Relaxed structures: amorphous Si64B36 oxynitride with 25% N

A learned potential made each cell by melting and quenching, and DFT then relaxed it at 0 K.

A cell of the glass, with its volume free (B14N16O47Si25), relaxed in r2SCAN+rVV10:
102
Lattice="10.5696 0 0 0 10.5696 0 0 0 10.5696" pbc="T T T"
Si 5.004 8.224 0.271
O 2.082 3.329 0.469
Si 1.539 4.874 0.562
Si 3.575 2.709 0.677
O 2.842 5.828 0.691
O 0.374 7.44 0.676
B 8.206 3.5 0.824
O 8.855 4.717 0.841
O 7.944 7.042 0.771
O 5.18 6.744 0.949
B 9.648 0.324 1.044
O 4.53 3.942 1.216
O 2.16 9.512 1.298
O 4.766 9.516 1.285
Si 4.214 5.544 1.471
O 3.465 1.365 1.577
Si 0.891 8.575 1.723
N 10.174 9.687 1.743
Si 8.413 5.958 1.826
Si 3.461 10.337 1.842
N 8.452 0.634 1.88
O 0.815 4.966 2.011
N 7.657 3.02 2.076
B 7.625 1.635 2.446
O 7.286 5.303 2.814
O 9.522 6.518 2.849
Si 8.843 9.817 2.81
O 7.651 8.732 2.857
B 7.81 4.047 3.106
O 4.017 5.756 3.068
N 1.35 7.554 3.064
Si 0.48 6.057 3.172
O 3.346 10.305 3.444
O 6.83 1.274 3.541
O 5.698 7.753 3.571
B 6.914 8.25 3.895
O 8.876 3.989 3.992
Si 4.528 6.814 4.17
B 1.985 8.153 4.238
O 9.351 10.046 4.311
B 3.021 0.503 4.523
O 2.428 1.775 4.546
O 4.664 1.94 4.636
O 0.649 5.394 4.64
N 3.306 7.861 4.771
Si 6.253 2.04 4.851
O 6.423 3.693 4.885
O 1.271 9.159 4.851
B 3.481 2.527 5.013
B 9.281 3.161 4.978
O 7.427 8.304 5.177
O 8.436 2.12 5.335
O 5.178 6 5.399
Si 10.455 9.731 5.428
O 3.285 10.513 5.738
N 10.439 3.309 5.792
O 3.43 3.642 5.813
B 0.469 4.646 5.782
Si 3.866 9.039 5.948
Si 6.034 4.8 6.014
O 0.16 0.606 6.085
O 5.463 9.11 6.124
B 6.808 8.86 6.26
O 6.59 1.415 6.368
O 9.909 8.561 6.419
B 7.902 1.747 6.598
Si 10.37 1.962 6.91
O 7.286 5.417 6.903
O 0.751 5.194 6.988
Si 3.878 3.462 7.419
N 3.233 8.499 7.412
O 3.976 1.826 7.453
B 3.222 7.148 7.488
N 7.501 9.238 7.489
N 5.416 4.248 7.551
N 8.787 1.829 7.702
Si 9.19 8.814 7.848
N 3.136 5.95 7.883
B 6.519 5.125 8.063
O 0.735 1.885 8.224
Si 1.767 5.068 8.241
O 2.56 3.652 8.368
O 10.161 10 8.444
O 5.017 10.388 8.712
Si 3.844 0.951 8.794
Si 6.539 9.805 8.85
N 9.148 7.51 9.014
O 1.207 8.073 8.95
Si 2.604 8.899 8.965
N 2.334 0.028 9.129
Si 0.63 0.521 9.127
O 6.829 5.75 9.236
Si 8.593 1.517 9.44
O 7.431 0.392 9.55
N 0.803 5.431 9.646
Si 0.164 7.065 9.689
Si 7.582 7.133 9.769
N 6.383 8.4 9.811
O 4.217 2.076 9.906
O 3.628 8.22 9.993
O 8.102 2.849 10.199
N 10.04 0.968 10.374

A cell of the glass, with its volume free (B14N16O47Si25), relaxed in r2SCAN+rVV10:
102
Lattice="11.0046 0 0 0 11.0046 0 0 0 11.0046" pbc="T T T"
O 2.514 1.506 0.286
N 9.373 1.498 0.333
Si 6.914 3.602 0.32
B 3.637 8.096 0.259
O 9.184 9.99 0.278
O 6.821 2.003 0.747
Si 8.58 8.538 0.713
N 1.005 8.8 0.67
O 9.683 7.351 0.89
N 1.116 5.911 1.137
O 1.97 3.877 1.187
Si 0.26 7.371 1.319
O 4.115 7.98 1.467
Si 8.177 1.531 1.564
Si 2.487 2.396 1.589
B 2.25 5.187 1.628
N 6.191 4.354 1.664
B 0.686 9.345 1.96
O 4.001 2.614 2.125
N 3.56 5.41 2.143
N 7.595 8.652 2.094
O 0.741 10.666 2.198
O 8.189 0.221 2.415
Si 4.638 4.047 2.381
O 8.634 2.774 2.515
Si 4.316 6.876 2.687
O 1.578 1.934 2.827
N 0.214 8.234 2.841
N 6.023 6.726 2.937
B 6.95 7.833 3.069
Si 6.51 5.098 3.186
Si 7.954 9.89 3.335
Si 1.352 0.456 3.438
O 10.311 4.573 3.65
Si 9 3.6 3.815
B 10.117 8.337 3.799
O 5.202 4.369 3.897
O 9.489 9.568 3.876
O 2.767 10.833 3.924
O 7.837 4.761 3.993
O 3.593 7.393 4.025
O 6.586 10.486 4.067
N 7.309 8.311 4.448
N 9.573 7.189 4.624
O 0.353 0.426 4.688
Si 10.412 5.67 4.896
O 9.126 2.527 5.052
B 8.191 7.373 5.122
O 0.992 5.804 5.241
Si 6.082 9.51 5.325
Si 3.159 10.459 5.466
Si 3.612 7.668 5.645
O 4.74 10.496 5.629
O 2.645 8.957 5.819
N 5.228 8.028 6.088
N 9.768 4.742 6.172
O 7.631 6.71 6.236
Si 0.698 0.637 6.253
O 2.305 0.445 6.445
Si 9.959 3.025 6.382
O 0.285 2.162 6.533
O 3.022 6.486 6.576
N 7.142 10.164 6.641
Si 1.603 5.729 6.76
Si 6.211 7.071 7.044
O 10.833 10.573 7.099
B 6.626 0.337 7.188
O 1.863 4.231 7.349
O 7.228 4.369 7.544
Si 8.792 4.704 7.572
B 7.751 9.312 7.557
O 0.488 6.442 7.713
N 6.145 1.35 7.777
O 9.355 3.16 7.911
O 5.486 5.988 8.004
O 4.758 3.329 8.087
O 6.935 8.176 8.15
B 5.018 1.964 8.351
Si 5.881 4.442 8.427
N 8.884 9.143 8.381
O 9.216 5.99 8.468
Si 10.434 9.938 8.525
B 1.929 3.657 8.605
B 10.595 6.167 8.704
O 1.892 2.292 8.773
O 0.483 8.839 9.067
O 4.203 1.272 9.22
B 8.003 8.27 9.151
O 10.27 0.179 9.545
O 2.06 10.709 9.641
Si 2.661 1.198 9.703
O 1.96 4.48 9.709
O 6.159 4.186 10.008
O 10.945 5.975 9.979
N 3.138 8.27 10.083
Si 1.714 9.174 10.126
O 7.749 7.972 10.401
B 9.628 0.222 10.752
O 10.832 3.462 10.846
Si 0.762 4.807 10.79
B 9.594 2.924 10.986
O 8.514 3.807 10.997

A cell of the glass, with its volume free (B13N15O45Si24), relaxed in r2SCAN+rVV10:
97
Lattice="11.2413 0 0 0 11.2413 0 0 0 11.2413" pbc="T T T"
O 10.847 5.126 0.147
O 6.08 10.078 0.117
O 8.447 6.325 0.18
Si 6.823 6.272 0.334
B 1.367 1.462 0.487
O 8.737 3.724 0.603
N 0.894 2.823 0.731
Si 7.164 3.407 0.79
Si 9.399 5.187 0.835
O 3.53 10.171 0.798
Si 1.935 10.111 0.916
O 6.418 4.838 0.981
O 6.293 7.417 1.303
Si 5.032 10.354 1.308
O 1.423 0.408 1.37
B 1.389 3.682 1.692
O 1.53 8.904 1.917
O 5.164 0.604 1.958
O 6.999 2.529 2.095
B 6.486 8.421 2.203
N 1.855 4.655 2.36
O 9.484 5.436 2.43
O 5.429 9.271 2.453
O 7.593 0.064 2.749
Si 6.447 1.191 2.759
O 7.686 8.632 2.829
O 10.943 7.511 3.139
Si 1.224 8.143 3.358
Si 10.237 6.155 3.643
Si 8.1 10.024 3.617
O 9.732 10.132 3.561
Si 1.714 5.267 3.898
N 2.243 6.912 4.046
O 6.05 1.679 4.241
O 0.101 5.249 4.363
N 1.093 9.44 4.486
O 8.994 6.371 4.762
Si 10.737 9.942 4.806
O 2.373 4.167 4.881
N 7.458 10.091 5.168
B 2.988 7.159 5.391
B 8.05 6.028 5.531
O 10.832 0.075 5.689
N 4.254 6.709 5.677
O 10.017 8.797 5.733
B 1.907 9.303 5.712
Si 5.938 2.093 5.779
B 6.728 10.897 5.842
O 2.151 1.698 5.996
Si 2.886 3.152 5.986
N 4.609 3.041 6.107
O 2.558 10.381 6.234
N 7.081 5.598 6.339
N 2.08 7.998 6.325
O 6.024 0.556 6.487
O 7.198 2.867 6.457
Si 5.411 6.519 6.793
Si 2.338 0.487 7.084
Si 10.64 0.286 7.276
Si 7.553 4.194 7.332
B 1.221 7.47 7.324
Si 9.896 8.74 7.346
O 0.352 3.872 7.436
O 9.933 1.709 7.545
N 2.837 3.864 7.54
O 9.149 4.215 7.475
O 6.143 7.819 7.452
Si 4.488 3.792 7.706
O 8.52 7.986 7.769
O 0.061 8.106 7.837
O 1.477 6.242 7.875
O 9.755 10.293 7.865
Si 10.275 3.209 8.044
N 0.934 0.198 8.064
O 3.547 0.838 8.072
N 5.069 5.39 8.068
B 7.213 8.403 8.068
Si 1.554 4.689 8.176
B 4.684 1.195 8.75
N 5.128 2.588 8.784
N 6.995 4.234 8.979
O 6.988 9.377 8.975
B 6.071 5.389 9.115
O 5.401 0.22 9.336
B 6.248 3.073 9.539
O 10.469 3.134 9.665
O 1.508 4.439 9.783
Si 0.89 11.231 9.75
Si 6.65 10.635 9.942
O 6.135 6.336 10.092
B 9.286 0.224 10.195
N 8.016 0.303 10.179
O 10.578 0.224 10.256
O 1.683 1.256 10.4
O 1.364 9.926 10.613
Si 0.302 3.848 10.664
O 6.479 2.627 10.794

A cell of the glass, with its volume free (B14N16O47Si25), relaxed in r2SCAN+rVV10:
102
Lattice="10.9613 0 0 0 10.9613 0 0 0 10.9613" pbc="T T T"
O 9.469 7.365 0.307
Si 2.125 1.123 0.498
O 10.423 9.842 0.534
N 3.076 4.997 0.822
O 6.356 8.27 0.789
O 5.115 2.515 0.988
Si 3.677 3.361 0.977
Si 7.064 9.729 0.957
O 3.467 0.371 1.074
O 0.941 3.816 1.056
B 1.613 5.015 1.076
O 0.907 6.188 1.252
O 6.044 10.914 1.372
Si 10.367 6.755 1.529
Si 4.866 0.998 1.66
N 1.108 1.508 1.907
O 9.414 5.522 1.947
Si 9.876 9.52 2.041
B 0.751 2.916 2.093
N 8.177 9.601 2.263
O 3.2 3.01 2.497
O 10.477 8.058 2.482
Si 9.599 4.462 3.133
O 10.391 10.648 3.08
Si 0.871 0.408 3.238
N 0.109 3.539 3.24
O 8.228 3.616 3.209
O 4.413 6.982 3.189
O 1.964 10.182 3.308
N 4.667 1.233 3.37
O 6.167 8.459 3.448
B 4.839 8.259 3.486
B 3.644 2.239 3.554
O 3.996 9.256 3.838
Si 7.41 9.384 3.826
B 2.648 9.338 4.128
B 0.458 4.618 4.181
O 4.219 4.899 4.285
B 4.23 6.256 4.319
O 10.228 5.307 4.421
O 1.655 5.039 4.635
Si 7.901 3.037 4.691
Si 5.691 0.956 4.76
N 0.797 1.154 4.773
N 2.959 2.588 4.788
O 6.47 2.379 4.863
N 6.936 10.715 4.859
O 9.114 2.034 5.033
O 8.295 8.75 5.07
Si 2.996 4.264 5.16
O 2.092 8.648 5.187
B 1.704 2.143 5.292
O 4.033 6.921 5.517
O 7.943 4.328 5.625
Si 10.29 1.144 5.659
O 4.689 0.846 6.03
Si 8.078 10.053 6.088
Si 2.94 7.796 6.328
N 9.617 10.697 6.349
O 1.303 2.96 6.355
O 3.262 4.674 6.687
Si 8.278 4.71 7.131
O 3.681 8.949 7.197
N 10.712 1.502 7.295
O 7.577 6.171 7.266
O 9.918 4.828 7.351
O 6.059 7.997 7.447
B 0.689 2.515 7.519
N 2.192 6.779 7.534
B 10.128 0.251 7.645
Si 4.701 1.198 7.61
B 2.828 5.432 7.724
O 7.574 10.034 7.674
O 5.862 2.273 7.904
B 7.024 7.171 8.001
O 3.365 1.948 8.136
O 7.791 3.523 8.096
Si 5.003 9.126 8.099
B 7.138 2.371 8.343
O 5.073 10.744 8.31
B 10.073 5.445 8.553
O 1.08 3.023 8.712
N 10.619 6.75 8.886
Si 1.259 7.401 8.934
O 7.752 1.347 9.011
N 3.095 4.775 9.019
N 9.874 10.637 8.955
Si 2.665 3.075 9.129
Si 8.166 10.748 9.067
O 0.97 8.974 9.259
N 7.441 7.327 9.408
O 9.117 5.17 9.567
O 4.975 8.647 9.634
Si 9.062 6.794 9.839
Si 0.148 10.151 10.042
O 2.34 7.032 10.131
Si 3.431 5.843 10.342
Si 5.973 7.582 10.344
O 1.301 0.291 10.354
O 5.021 6.259 10.428
O 7.685 10.111 10.466
N 2.804 2.513 10.725

A cell of the glass, with its volume free (B14N14O46Si23), relaxed in r2SCAN+rVV10:
97
Lattice="10.7385 0 0 0 10.7385 0 0 0 10.7385" pbc="T T T"
B 7.969 4.855 0.002
B 3.265 5.451 0.028
O 1.014 8.288 0.142
N 5.552 1.71 0.205
Si 1.448 6.697 0.189
O 7.35 0.087 0.31
O 0.45 2.747 0.268
O 0.221 5.586 0.281
O 4.994 9.699 0.277
Si 10.291 4.115 0.456
Si 4.373 2.9 0.585
O 2.801 1.817 0.704
O 5.713 7.207 1.096
N 7.118 4.61 1.188
Si 6.857 1.29 1.316
N 2.716 6.227 1.268
Si 7.056 6.342 1.308
Si 5.239 8.692 1.535
O 8.016 2.251 1.793
O 9.685 4.035 1.964
B 2.955 2.022 2.125
O 4.073 2.756 2.258
Si 8.097 3.773 2.307
O 3.85 8.54 2.321
Si 2.884 7.262 2.592
O 6.33 9.208 2.621
O 6.268 0.812 2.743
O 1.436 7.99 2.701
N 7.685 6.679 2.905
N 1.993 1.454 3.038
O 9.915 8.585 3.078
O 10.313 6.091 3.329
Si 0.533 2.226 3.434
B 6.274 10.35 3.362
O 0.973 3.771 3.519
B 0.501 8.511 3.51
Si 9.169 7.233 3.556
O 9.935 1.628 3.84
N 7.704 4.322 3.893
B 7.302 5.714 4.022
O 3.336 6.654 4.045
B 2.594 0.718 4.132
O 3.94 0.676 4.122
Si 0.142 4.951 4.296
O 6.136 10.332 4.727
O 0.83 8.81 4.796
B 8.493 3.741 5.029
O 1.858 0.128 5.114
O 9.766 4.247 5.223
O 3.709 4.272 5.162
O 1.248 5.621 5.238
O 6.815 6.24 5.227
O 9.031 7.29 5.186
Si 2.857 5.692 5.252
Si 4.986 0.553 5.353
B 1.78 9.524 5.43
O 5.404 1.981 5.908
N 7.967 2.828 5.939
Si 7.769 7.183 6.204
O 2.614 8.866 6.316
O 4.246 10.565 6.574
Si 6.469 2.862 6.748
Si 4.102 4.341 6.772
N 7.422 8.834 6.755
B 3.839 9.282 6.786
O 9.889 9.058 6.905
B 8.645 9.677 6.851
O 8.582 0.286 6.96
O 5.695 4.258 7.037
N 3.207 5.815 6.959
Si 8.593 1.884 7.267
O 4.718 8.468 7.447
O 8.029 6.39 7.627
O 3.48 3.129 7.673
O 0.718 6.908 7.772
N 9.979 2.488 7.916
B 0.102 3.432 7.965
Si 6.177 9.031 7.965
O 7.145 2.17 8.077
N 1.28 4.134 8.146
Si 1.924 5.833 8.107
Si 10.635 8.275 8.107
B 2.295 3.057 8.31
O 5.965 10.492 8.684
O 0.868 9.392 8.803
O 2.02 1.902 9.014
Si 8.043 7.154 9.104
O 9.452 7.954 9.176
O 6.717 8.097 9.173
N 2.473 6.142 9.676
O 8.959 4.034 10.242
B 0.994 9.465 10.161
Si 5.893 0.112 10.255
Si 1.446 1.567 10.476
N 7.899 6.265 10.52
N 4.017 4.297 10.616
O 1.06 0.011 10.724

A cell of the glass, with its volume free (B14N16O47Si25), relaxed in r2SCAN+rVV10:
102
Lattice="10.974 0 0 0 10.974 0 0 0 10.974" pbc="T T T"
N 1.308 6.714 0.084
B 5.489 8.491 0.056
O 2.77 10.134 0.112
B 2.146 5.491 0.168
O 6.719 8.331 0.575
Si 2.537 0.733 0.659
O 9.993 6.064 0.748
N 4.221 8.082 0.661
Si 7.192 2.892 0.845
O 7.047 1.282 0.925
O 3.145 5.5 1.121
B 0.212 6.642 1.093
O 3.956 1.136 1.402
O 5.937 3.652 1.552
O 8.519 3.328 1.691
Si 3.978 6.76 1.685
N 1.29 0.824 1.761
B 6.923 0.527 2.044
O 7.632 10.331 2.049
Si 7.198 8.791 2.057
O 5.397 6.16 2.184
O 8.64 8.071 2.216
B 0.795 10.766 2.332
N 0.292 7.196 2.418
Si 5.867 4.713 2.769
Si 4.415 0.816 2.924
Si 10.05 8.348 2.928
N 0.426 9.563 2.86
N 3.2 7.5 3.134
O 5.954 8.574 3.131
O 3.847 10.225 3.111
N 6.094 0.892 3.17
Si 1.481 8.203 3.167
Si 8.526 3.628 3.295
O 7.323 4.744 3.498
O 9.963 4.256 3.707
Si 4.439 8.825 3.651
O 4.683 4.301 3.796
O 3.709 1.812 3.992
O 8.237 2.256 4.105
O 1.406 5.338 4.298
O 9.711 8.465 4.481
Si 6.973 1.341 4.688
Si 2.399 6.548 4.739
Si 4.501 2.997 4.77
O 1.49 7.91 4.797
Si 10.889 4.883 4.865
O 4.163 8.799 5.234
O 5.944 2.514 5.273
O 10.119 6.143 5.523
O 7.588 7.28 5.639
N 7.434 0.087 5.69
Si 9.228 7.479 5.651
O 2.379 10.802 5.824
O 3.539 3.543 5.956
O 5.059 0.065 6.133
O 0.19 3.855 6.055
N 3.302 6.111 6.06
Si 3.776 10.099 6.191
O 0.491 1.546 6.404
B 6.376 10.505 6.368
B 3.481 4.728 6.574
Si 1.204 0.177 6.895
B 0.46 2.822 6.879
O 0.223 9.88 6.958
Si 7.439 7.985 7.144
N 9.152 8.24 7.184
N 6.353 9.286 7.344
O 3.633 9.534 7.695
Si 3.391 6.521 7.767
O 3.575 4.883 7.947
O 7.502 4.501 8.047
Si 10.179 9.244 8.036
O 3.623 1.706 8.24
O 0.778 3.087 8.198
O 7.093 6.847 8.233
N 8.452 1.897 8.265
O 5.801 2.528 8.289
O 4.646 7.323 8.318
O 1.687 0.372 8.429
O 2.047 7.089 8.423
Si 4.994 8.938 8.362
B 8.854 0.697 8.451
Si 7.301 3 8.698
B 7.572 5.68 8.724
O 9.347 10.492 8.728
B 4.575 2.529 8.832
B 2.551 1.262 8.976
N 10.797 5.664 9.071
O 10.936 8.443 9.251
Si 0.498 4.089 9.427
Si 0.767 7.034 9.417
O 4.21 3.287 9.939
O 8.146 5.754 9.981
N 4.992 9.399 9.997
N 2.353 1.783 10.311
B 2.893 3.151 10.306
O 7.272 3.277 10.293
O 10.138 3.718 10.342
Si 9.634 5.294 10.33
N 1.957 4.285 10.379
B 3.772 9.271 10.857
